Relaxed surfaces of IrRhB2 (P-6m2)

Miller indices refer to the conventional cell with roughly a = 3.4 Å, c = 4.1 Å. A slab's termination, or an adsorbate's site, needn't be the most stable one. Unless it was free, the lattice is the bulk crystal's, which may come from another functional.

A (10-12) slab (12 B, 6 Ir and 6 Rh atoms), relaxed in r2SCAN with the first 12 atoms held:
24
Lattice="3.4087 0 0 0 7.1825 0 0 0 23.3062" pbc="T T F"
Ir 1.704 6.309 6.087
B 0 0.392 6.177
B 1.704 4.129 6.352
Rh 1.704 1.93 6.475
Ir 0 3.89 7.525
B 0 1.702 7.777
B 1.704 5.315 7.89
Rh 0 6.698 8.225
Ir 1.704 1.521 9.282
B 0 2.895 9.538
B 1.704 6.52 9.587
Rh 1.704 4.303 9.843
Ir 0 6.325 11.02
B 1.704 0.523 11.234
B 0 4.122 11.285
Rh 0 1.923 11.519
Ir 1.704 3.929 12.63
B 0 5.313 12.92
B 1.704 1.799 13.106
Rh 1.704 6.764 13.314
Ir 0 1.554 14.369
B 0 6.617 14.5
B 1.704 3.012 14.619
Rh 0 4.411 14.758

A (10-12) slab (12 B, 6 Ir and 6 Rh atoms), relaxed in r2SCAN with the first 12 atoms held:
24
Lattice="3.4087 0 0 0 7.1825 0 0 0 23.3062" pbc="T T F"
Rh 0 4.353 6.064
B 1.704 2.951 6.203
B 0 6.558 6.331
Ir 0 1.491 6.456
Rh 1.704 6.702 7.527
B 1.704 1.744 7.722
B 0 5.259 7.908
Ir 1.704 3.883 8.188
Rh 0 1.877 9.282
B 0 4.093 9.538
B 1.704 0.468 9.587
Ir 0 6.277 9.843
Rh 1.704 4.248 11.016
B 1.704 6.496 11.213
B 0 2.803 11.347
Ir 1.704 1.477 11.535
Rh 0 6.646 12.588
B 1.704 5.257 12.929
B 0 1.633 13.077
Ir 0 3.825 13.324
Rh 1.704 1.863 14.361
B 1.704 4.067 14.488
B 0 0.325 14.643
Ir 1.704 6.244 14.731

A (10-12) slab with H2O added as an adsorbate (24 B, 2 H, 12 Ir, 1 O and 12 Rh atoms), relaxed in r2SCAN with the first 24 atoms held:
51
Lattice="6.8174 0 0 0 7.1825 0 0 0 23.3062" pbc="T T F"
Rh 0 4.353 6.064
Rh 3.409 4.353 6.064
B 1.704 2.951 6.203
B 5.113 2.951 6.203
B 0 6.558 6.331
B 3.409 6.558 6.331
Ir 0 1.491 6.456
Ir 3.409 1.491 6.456
Rh 1.704 6.702 7.527
Rh 5.113 6.702 7.527
B 1.704 1.744 7.722
B 5.113 1.744 7.722
B 0 5.259 7.908
B 3.409 5.259 7.908
Ir 1.704 3.883 8.188
Ir 5.113 3.883 8.188
Rh 0 1.877 9.282
Rh 3.409 1.877 9.282
B 0 4.093 9.538
B 3.409 4.093 9.538
B 1.704 0.468 9.587
B 5.113 0.468 9.587
Ir 0 6.277 9.843
Ir 3.409 6.277 9.843
Rh 5.111 4.25 11.015
Rh 1.703 4.252 11.017
B 1.706 6.5 11.198
B 5.112 6.49 11.23
B 0 2.804 11.341
B 3.411 2.806 11.342
Ir 1.706 1.49 11.521
Ir 5.114 1.465 11.543
Rh 0.038 6.649 12.593
Rh 3.378 6.646 12.593
B 1.699 5.249 12.943
B 5.112 5.271 12.926
B 3.419 1.639 13.066
B 6.806 1.636 13.066
Ir 3.416 3.829 13.321
Ir 6.804 3.825 13.318
Rh 1.704 1.868 14.334
Rh 5.112 1.868 14.372
B 1.697 4.049 14.458
B 5.11 4.082 14.51
B 3.418 0.328 14.626
B 6.811 0.325 14.643
Ir 5.114 6.254 14.729
Ir 1.69 6.238 14.774
O 2.025 6.18 17.062
H 2.98 6.349 17.082
H 1.927 5.249 17.297

A (10-12) slab with NH3 added as an adsorbate (24 B, 3 H, 12 Ir, 1 N and 12 Rh atoms), relaxed in r2SCAN with the first 24 atoms held:
52
Lattice="6.8174 0 0 0 7.1825 0 0 0 23.3062" pbc="T T F"
Rh 0 4.353 6.064
Rh 3.409 4.353 6.064
B 1.704 2.951 6.203
B 5.113 2.951 6.203
B 0 6.558 6.331
B 3.409 6.558 6.331
Ir 0 1.491 6.456
Ir 3.409 1.491 6.456
Rh 1.704 6.702 7.527
Rh 5.113 6.702 7.527
B 1.704 1.744 7.722
B 5.113 1.744 7.722
B 0 5.259 7.908
B 3.409 5.259 7.908
Ir 1.704 3.883 8.188
Ir 5.113 3.883 8.188
Rh 0 1.877 9.282
Rh 3.409 1.877 9.282
B 0 4.093 9.538
B 3.409 4.093 9.538
B 1.704 0.468 9.587
B 5.113 0.468 9.587
Ir 0 6.277 9.843
Ir 3.409 6.277 9.843
Rh 1.704 4.253 11.015
Rh 5.113 4.253 11.015
B 1.704 6.502 11.196
B 5.113 6.49 11.232
B 3.41 2.806 11.342
B 6.816 2.806 11.342
Ir 1.704 1.496 11.519
Ir 5.113 1.462 11.546
Rh 0.047 6.651 12.594
Rh 3.36 6.651 12.594
B 1.704 5.243 12.938
B 5.113 5.28 12.924
B 3.421 1.641 13.065
B 6.804 1.641 13.065
Ir 3.42 3.832 13.316
Ir 6.806 3.832 13.316
Rh 1.704 1.881 14.33
Rh 5.113 1.873 14.377
B 1.705 4.057 14.458
B 5.113 4.089 14.512
B 3.415 0.329 14.643
B 6.81 0.329 14.642
Ir 5.113 6.26 14.726
Ir 1.704 6.253 14.795
N 1.695 6.173 16.977
H 0.882 5.658 17.295
H 2.536 5.715 17.307
H 1.66 7.111 17.358

A (10-12) slab with NH3 added as an adsorbate (24 B, 3 H, 12 Ir, 1 N and 12 Rh atoms), relaxed in r2SCAN with the first 24 atoms held:
52
Lattice="6.8174 0 0 0 7.1825 0 0 0 23.3062" pbc="T T F"
Ir 1.704 6.309 6.087
Ir 5.113 6.309 6.087
B 0 0.392 6.177
B 3.409 0.392 6.177
B 1.704 4.129 6.352
B 5.113 4.129 6.352
Rh 1.704 1.93 6.475
Rh 5.113 1.93 6.475
Ir 0 3.89 7.525
Ir 3.409 3.89 7.525
B 0 1.702 7.777
B 3.409 1.702 7.777
B 1.704 5.315 7.89
B 5.113 5.315 7.89
Rh 0 6.698 8.225
Rh 3.409 6.698 8.225
Ir 1.704 1.521 9.282
Ir 5.113 1.521 9.282
B 0 2.895 9.538
B 3.409 2.895 9.538
B 1.704 6.52 9.587
B 5.113 6.52 9.587
Rh 1.704 4.303 9.843
Rh 5.113 4.303 9.843
Ir 0 6.324 11.02
Ir 3.409 6.322 11.014
B 1.704 0.527 11.232
B 5.113 0.527 11.232
B 0 4.125 11.276
B 3.409 4.13 11.306
Rh 0 1.919 11.509
Rh 3.409 1.937 11.522
Ir 1.679 3.935 12.635
Ir 5.138 3.935 12.635
B 0 5.327 12.938
B 3.409 5.31 12.919
B 1.711 1.802 13.105
B 5.106 1.801 13.105
Rh 1.711 6.769 13.3
Rh 5.107 6.768 13.3
Ir 0 1.533 14.345
Ir 3.409 1.547 14.386
B 0 6.602 14.483
B 3.409 6.606 14.505
B 1.71 3.006 14.623
B 5.108 3.005 14.621
Rh 3.409 4.401 14.748
Rh 0.001 4.396 14.823
N 6.805 4.455 17.032
H 6.754 3.509 17.388
H 0.831 4.892 17.381
H 6.005 4.976 17.367

A (10-11) slab (16 B, 8 Ir and 8 Rh atoms), relaxed in r2SCAN with the first 17 atoms held:
32
Lattice="5.3245 0 0 -2.1822 6.4587 0 0 0 23.915" pbc="T T F"
B 2.332 0.79 6.332
Rh 0.512 0.161 6.954
Rh -0.693 3.374 6.953
B 3.873 1.323 7.128
B 2.767 4.52 7.093
Ir 2.026 2.547 7.33
Ir 1.015 5.679 7.32
B 0.11 1.868 8.224
B -0.939 5.046 8.238
Rh 3.622 1.224 9.294
Rh 2.531 4.453 9.294
B 1.723 2.381 9.476
B 0.632 5.61 9.476
Ir 0.96 0.324 9.693
Ir -0.131 3.554 9.693
B 3.34 2.927 10.707
B 2.249 6.157 10.707
Rh 1.461 2.285 11.663
Rh 0.377 5.534 11.68
B 0.666 0.229 11.87
B -0.399 3.463 11.889
Ir 3.038 4.613 12.038
Ir 4.141 1.41 12.084
B 1.234 4.052 13.145
B 2.427 0.78 13.214
Rh 0.476 0.053 14.013
Rh -0.739 3.453 14.046
B 2.737 4.537 14.224
B 3.889 1.299 14.321
Ir 1.942 2.464 14.417
Ir 0.993 5.715 14.442
B 0.133 1.838 14.982

A (10-11) slab (16 B, 8 Ir and 8 Rh atoms), relaxed in r2SCAN with the first 17 atoms held:
32
Lattice="5.3245 0 0 -2.1822 6.4587 0 0 0 23.915" pbc="T T F"
B 0.101 1.829 6.416
Ir 1.912 2.453 6.979
Ir 0.955 5.708 6.965
B 3.855 1.287 7.087
B 2.706 4.527 7.162
Rh 0.441 0.05 7.384
Rh -0.769 3.433 7.359
B 2.383 0.77 8.2
B 1.197 4.038 8.251
Ir 4.103 1.386 9.328
Ir 3.011 4.615 9.328
B 0.632 0.213 9.545
B -0.459 3.443 9.545
Rh 1.44 2.286 9.727
Rh 0.349 5.515 9.727
B 3.34 2.927 10.707
B 2.249 6.157 10.707
Ir 0.938 0.319 11.715
Ir -0.166 3.537 11.721
B 1.647 2.351 11.975
B 0.545 5.581 11.982
Rh 3.589 1.202 12.093
Rh 2.489 4.451 12.063
B 0.05 1.851 13.196
B -1.003 5.022 13.177
Ir 1.987 2.54 14.079
Ir 0.979 5.661 14.09
B 3.827 1.306 14.273
B 2.733 4.509 14.292
Rh 0.473 0.148 14.452
Rh -0.735 3.362 14.459
B 2.293 0.777 15.074

A (10-11) slab with H2O added as an adsorbate (32 B, 2 H, 16 Ir, 1 O and 16 Rh atoms), relaxed in r2SCAN with the first 34 atoms held:
67
Lattice="3.1424 6.4587 0 -7.5067 6.4587 0 0 0 23.915" pbc="T T F"
B -5.175 7.249 6.332
B 0.15 7.249 6.332
Rh -0.693 3.374 6.953
Rh -6.995 6.619 6.954
Rh -1.67 6.619 6.954
Rh -2.875 9.833 6.953
B -1.451 1.323 7.128
B -2.558 4.52 7.093
B -3.634 7.781 7.128
B -4.74 10.978 7.093
Ir -4.309 5.679 7.32
Ir 1.015 5.679 7.32
Ir -5.48 9.006 7.33
Ir -0.156 9.006 7.33
B 0.11 1.868 8.224
B -0.939 5.046 8.238
B -2.072 8.327 8.224
B -3.121 11.505 8.238
Rh -2.793 4.453 9.294
Rh -3.884 7.683 9.294
Rh 1.44 7.683 9.294
Rh -4.975 10.912 9.294
B -4.693 5.61 9.476
B 0.632 5.61 9.476
B -5.784 8.84 9.476
B -0.459 8.84 9.476
Ir -0.131 3.554 9.693
Ir -6.547 6.783 9.693
Ir -1.222 6.783 9.693
Ir -2.313 10.012 9.693
B -1.985 2.927 10.707
B -3.076 6.157 10.707
B 2.249 6.157 10.707
B -4.167 9.386 10.707
Rh -4.95 5.533 11.682
Rh 0.374 5.529 11.678
Rh -6.049 8.746 11.661
Rh -0.724 8.747 11.666
B -0.397 3.464 11.883
B -6.835 6.688 11.861
B -1.516 6.687 11.872
B -2.588 9.923 11.889
Ir -2.286 4.611 12.043
Ir -4.467 11.077 12.05
Ir -1.182 1.408 12.066
Ir -3.37 7.867 12.082
B -4.074 4.054 13.159
B 1.242 4.059 13.176
B -5.081 7.245 13.23
B 0.227 7.235 13.189
Rh -0.719 3.41 14.043
Rh -1.696 6.517 14.015
Rh -7.03 6.566 14.02
Rh -2.904 9.907 14.048
B -1.408 1.307 14.238
B -2.552 4.525 14.246
B -4.74 11.032 14.246
B -3.607 7.767 14.327
Ir -4.313 5.717 14.445
Ir 1.011 5.739 14.448
Ir -5.537 8.941 14.427
Ir -0.214 8.921 14.432
B -2.026 8.298 14.995
B 0.182 1.861 15.198
O -0.187 1.708 16.745
H -1.162 1.806 16.782
H 0.017 0.789 16.996

A (10-11) slab with H2O added as an adsorbate (32 B, 2 H, 16 Ir, 1 O and 16 Rh atoms), relaxed in r2SCAN with the first 34 atoms held:
67
Lattice="3.1424 6.4587 0 -7.5067 6.4587 0 0 0 23.915" pbc="T T F"
B 0.101 1.829 6.416
B -2.081 8.288 6.416
Ir -4.37 5.708 6.965
Ir 0.955 5.708 6.965
Ir -5.594 8.912 6.979
Ir -0.27 8.912 6.979
B -1.47 1.287 7.087
B -3.652 7.746 7.087
B -2.619 4.527 7.162
B -4.801 10.986 7.162
Rh -0.769 3.433 7.359
Rh -7.066 6.509 7.384
Rh -1.741 6.509 7.384
Rh -2.951 9.892 7.359
B -5.124 7.229 8.2
B 0.201 7.229 8.2
B -4.128 4.038 8.251
B 1.197 4.038 8.251
Ir -1.222 1.386 9.328
Ir -2.313 4.615 9.328
Ir -3.404 7.845 9.328
Ir -4.495 11.074 9.328
B -0.459 3.443 9.545
B -6.875 6.672 9.545
B -1.55 6.672 9.545
B -2.641 9.902 9.545
Rh -4.975 5.515 9.727
Rh 0.349 5.515 9.727
Rh -6.066 8.744 9.727
Rh -0.742 8.744 9.727
B -1.985 2.927 10.707
B -3.076 6.157 10.707
B 2.249 6.157 10.707
B -4.167 9.386 10.707
Ir -0.164 3.537 11.724
Ir -6.566 6.778 11.712
Ir -1.244 6.776 11.716
Ir -2.347 9.998 11.724
B -4.786 5.58 11.973
B 0.545 5.58 11.982
B -5.862 8.809 11.965
B -0.534 8.811 11.97
Rh -2.835 4.451 12.067
Rh -3.921 7.659 12.079
Rh 1.407 7.661 12.094
Rh -5.018 10.908 12.071
B 0.056 1.85 13.209
B -1.015 5.022 13.18
B -2.133 8.31 13.189
B -3.186 11.48 13.193
Ir -4.36 5.689 14.093
Ir 0.965 5.659 14.092
Ir -5.516 8.964 14.089
Ir -0.208 8.993 14.08
B -3.7 7.756 14.231
B -1.504 1.303 14.272
B -2.635 4.516 14.316
B -4.804 10.936 14.316
Rh -0.753 3.362 14.459
Rh -7.06 6.593 14.453
Rh -1.725 6.603 14.459
Rh -2.935 9.81 14.467
B 0.094 7.232 15.079
B -5.24 7.224 15.248
O -4.95 7.329 16.815
H -4.143 6.805 16.981
H -4.744 8.266 16.994

A (10-11) slab with H2O added as an adsorbate (32 B, 2 H, 16 Ir, 1 O and 16 Rh atoms), relaxed in r2SCAN with the first 34 atoms held:
67
Lattice="3.1424 6.4587 0 -7.5067 6.4587 0 0 0 23.915" pbc="T T F"
B -5.175 7.249 6.332
B 0.15 7.249 6.332
Rh -0.693 3.374 6.953
Rh -6.995 6.619 6.954
Rh -1.67 6.619 6.954
Rh -2.875 9.833 6.953
B -1.451 1.323 7.128
B -2.558 4.52 7.093
B -3.634 7.781 7.128
B -4.74 10.978 7.093
Ir -4.309 5.679 7.32
Ir 1.015 5.679 7.32
Ir -5.48 9.006 7.33
Ir -0.156 9.006 7.33
B 0.11 1.868 8.224
B -0.939 5.046 8.238
B -2.072 8.327 8.224
B -3.121 11.505 8.238
Rh -2.793 4.453 9.294
Rh -3.884 7.683 9.294
Rh 1.44 7.683 9.294
Rh -4.975 10.912 9.294
B -4.693 5.61 9.476
B 0.632 5.61 9.476
B -5.784 8.84 9.476
B -0.459 8.84 9.476
Ir -0.131 3.554 9.693
Ir -6.547 6.783 9.693
Ir -1.222 6.783 9.693
Ir -2.313 10.012 9.693
B -1.985 2.927 10.707
B -3.076 6.157 10.707
B 2.249 6.157 10.707
B -4.167 9.386 10.707
Rh -4.938 5.537 11.728
Rh 0.376 5.533 11.674
Rh -6.05 8.744 11.658
Rh -0.724 8.744 11.657
B -0.407 3.464 11.888
B -6.854 6.692 11.87
B -1.518 6.685 11.864
B -2.595 9.912 11.889
Ir -2.29 4.61 12.038
Ir -4.471 11.073 12.04
Ir -1.188 1.41 12.084
Ir -3.371 7.864 12.08
B -4.118 4.033 13.128
B 1.218 4.058 13.143
B -5.111 7.23 13.194
B 0.226 7.227 13.21
Rh -7.061 6.523 14.017
Rh -1.709 6.511 14.006
Rh -2.94 9.886 14.045
Rh -0.751 3.44 14.05
B -2.597 4.524 14.214
B -4.778 10.997 14.229
B -1.447 1.294 14.321
B -3.634 7.763 14.305
Ir 0.98 5.711 14.449
Ir -5.58 8.923 14.402
Ir -0.257 8.916 14.401
Ir -4.349 5.704 14.457
B 0.129 1.841 15.007
B -2.058 8.285 15
O -4.286 5.933 16.691
H -5.136 6.34 16.903
H -3.617 6.612 16.86

A (10-11) slab with NH3 added as an adsorbate (32 B, 3 H, 16 Ir, 1 N and 16 Rh atoms), relaxed in r2SCAN with the first 34 atoms held:
68
Lattice="3.1424 6.4587 0 -7.5067 6.4587 0 0 0 23.915" pbc="T T F"
B -5.175 7.249 6.332
B 0.15 7.249 6.332
Rh -0.693 3.374 6.953
Rh -6.995 6.619 6.954
Rh -1.67 6.619 6.954
Rh -2.875 9.833 6.953
B -1.451 1.323 7.128
B -2.558 4.52 7.093
B -3.634 7.781 7.128
B -4.74 10.978 7.093
Ir -4.309 5.679 7.32
Ir 1.015 5.679 7.32
Ir -5.48 9.006 7.33
Ir -0.156 9.006 7.33
B 0.11 1.868 8.224
B -0.939 5.046 8.238
B -2.072 8.327 8.224
B -3.121 11.505 8.238
Rh -2.793 4.453 9.294
Rh -3.884 7.683 9.294
Rh 1.44 7.683 9.294
Rh -4.975 10.912 9.294
B -4.693 5.61 9.476
B 0.632 5.61 9.476
B -5.784 8.84 9.476
B -0.459 8.84 9.476
Ir -0.131 3.554 9.693
Ir -6.547 6.783 9.693
Ir -1.222 6.783 9.693
Ir -2.313 10.012 9.693
B -1.985 2.927 10.707
B -3.076 6.157 10.707
B 2.249 6.157 10.707
B -4.167 9.386 10.707
Rh -4.95 5.532 11.683
Rh 0.374 5.53 11.68
Rh -6.052 8.745 11.658
Rh -0.724 8.747 11.665
B -0.397 3.465 11.881
B -6.836 6.689 11.864
B -1.515 6.688 11.871
B -2.587 9.922 11.889
Ir -2.286 4.613 12.042
Ir -4.466 11.077 12.049
Ir -1.183 1.408 12.067
Ir -3.37 7.866 12.081
B -4.07 4.053 13.16
B 1.244 4.064 13.175
B -5.081 7.24 13.228
B 0.241 7.235 13.201
Rh -0.714 3.407 14.036
Rh -1.69 6.519 14.014
Rh -7.03 6.569 14.02
Rh -2.9 9.908 14.049
B -2.542 4.525 14.247
B -4.735 11.034 14.248
B -1.392 1.31 14.253
B -3.606 7.766 14.324
Ir -4.305 5.717 14.447
Ir -5.533 8.943 14.415
Ir -0.21 8.923 14.429
Ir 1.021 5.736 14.457
B -2.021 8.298 14.991
B 0.193 1.86 15.23
N -0.101 1.762 16.794
H -1.062 1.442 16.929
H 0.009 2.676 17.229
H -6.97 7.559 17.234

A (10-11) slab with NH3 added as an adsorbate (32 B, 3 H, 16 Ir, 1 N and 16 Rh atoms), relaxed in r2SCAN with the first 34 atoms held:
68
Lattice="3.1424 6.4587 0 -7.5067 6.4587 0 0 0 23.915" pbc="T T F"
B 0.101 1.829 6.416
B -2.081 8.288 6.416
Ir -4.37 5.708 6.965
Ir 0.955 5.708 6.965
Ir -5.594 8.912 6.979
Ir -0.27 8.912 6.979
B -1.47 1.287 7.087
B -3.652 7.746 7.087
B -2.619 4.527 7.162
B -4.801 10.986 7.162
Rh -0.769 3.433 7.359
Rh -7.066 6.509 7.384
Rh -1.741 6.509 7.384
Rh -2.951 9.892 7.359
B -5.124 7.229 8.2
B 0.201 7.229 8.2
B -4.128 4.038 8.251
B 1.197 4.038 8.251
Ir -1.222 1.386 9.328
Ir -2.313 4.615 9.328
Ir -3.404 7.845 9.328
Ir -4.495 11.074 9.328
B -0.459 3.443 9.545
B -6.875 6.672 9.545
B -1.55 6.672 9.545
B -2.641 9.902 9.545
Rh -4.975 5.515 9.727
Rh 0.349 5.515 9.727
Rh -6.066 8.744 9.727
Rh -0.742 8.744 9.727
B -1.985 2.927 10.707
B -3.076 6.157 10.707
B 2.249 6.157 10.707
B -4.167 9.386 10.707
Ir -0.163 3.536 11.725
Ir -6.563 6.78 11.709
Ir -1.244 6.775 11.716
Ir -2.346 9.998 11.724
B -4.781 5.582 11.969
B 0.544 5.58 11.985
B -5.856 8.811 11.964
B -0.536 8.809 11.972
Rh -2.832 4.446 12.067
Rh -3.917 7.661 12.08
Rh 1.407 7.66 12.094
Rh -5.019 10.912 12.071
B 0.058 1.852 13.206
B -1.014 5.021 13.18
B -2.139 8.308 13.194
B -3.183 11.479 13.188
Ir -4.363 5.688 14.084
Ir 0.961 5.659 14.097
Ir -5.518 8.961 14.087
Ir -0.213 8.992 14.082
B -3.713 7.751 14.247
B -1.505 1.303 14.274
B -2.641 4.515 14.315
B -4.809 10.932 14.32
Rh -7.063 6.59 14.445
Rh -0.758 3.358 14.46
Rh -1.729 6.601 14.458
Rh -2.943 9.812 14.466
B 0.088 7.231 15.08
B -5.243 7.22 15.274
N -5.025 7.284 16.852
H -4.071 7.599 17.033
H -5.152 6.36 17.263
H -5.678 7.944 17.274

A (10-11) slab with NH3 added as an adsorbate (32 B, 3 H, 16 Ir, 1 N and 16 Rh atoms), relaxed in r2SCAN with the first 34 atoms held:
68
Lattice="3.1424 6.4587 0 -7.5067 6.4587 0 0 0 23.915" pbc="T T F"
B -5.175 7.249 6.332
B 0.15 7.249 6.332
Rh -0.693 3.374 6.953
Rh -6.995 6.619 6.954
Rh -1.67 6.619 6.954
Rh -2.875 9.833 6.953
B -1.451 1.323 7.128
B -2.558 4.52 7.093
B -3.634 7.781 7.128
B -4.74 10.978 7.093
Ir -4.309 5.679 7.32
Ir 1.015 5.679 7.32
Ir -5.48 9.006 7.33
Ir -0.156 9.006 7.33
B 0.11 1.868 8.224
B -0.939 5.046 8.238
B -2.072 8.327 8.224
B -3.121 11.505 8.238
Rh -2.793 4.453 9.294
Rh -3.884 7.683 9.294
Rh 1.44 7.683 9.294
Rh -4.975 10.912 9.294
B -4.693 5.61 9.476
B 0.632 5.61 9.476
B -5.784 8.84 9.476
B -0.459 8.84 9.476
Ir -0.131 3.554 9.693
Ir -6.547 6.783 9.693
Ir -1.222 6.783 9.693
Ir -2.313 10.012 9.693
B -1.985 2.927 10.707
B -3.076 6.157 10.707
B 2.249 6.157 10.707
B -4.167 9.386 10.707
Rh -4.949 5.531 11.673
Rh 0.382 5.537 11.738
Rh -6.048 8.743 11.652
Rh -0.726 8.744 11.657
B -0.415 3.449 11.887
B -6.843 6.686 11.864
B -1.535 6.692 11.866
B -2.592 9.922 11.887
Ir -2.289 4.612 12.04
Ir -4.474 11.072 12.043
Ir -1.191 1.403 12.083
Ir -3.371 7.868 12.083
B 1.2 4.02 13.114
B -4.105 4.057 13.145
B -5.102 7.221 13.209
B 0.205 7.237 13.183
Rh -0.756 3.421 14.05
Rh -7.029 6.521 14.01
Rh -1.733 6.524 14.015
Rh -2.93 9.896 14.052
B -2.591 4.538 14.233
B -4.778 10.983 14.216
B -1.452 1.303 14.323
B -3.63 7.751 14.32
Ir -5.577 8.918 14.397
Ir -0.253 8.922 14.402
Ir -4.34 5.709 14.45
Ir 0.987 5.709 14.469
B 0.135 1.833 15.015
B -2.05 8.299 15.007
N 1.056 5.758 16.606
H 1.936 6.135 16.943
H 0.296 6.337 16.947
H 0.936 4.818 16.967
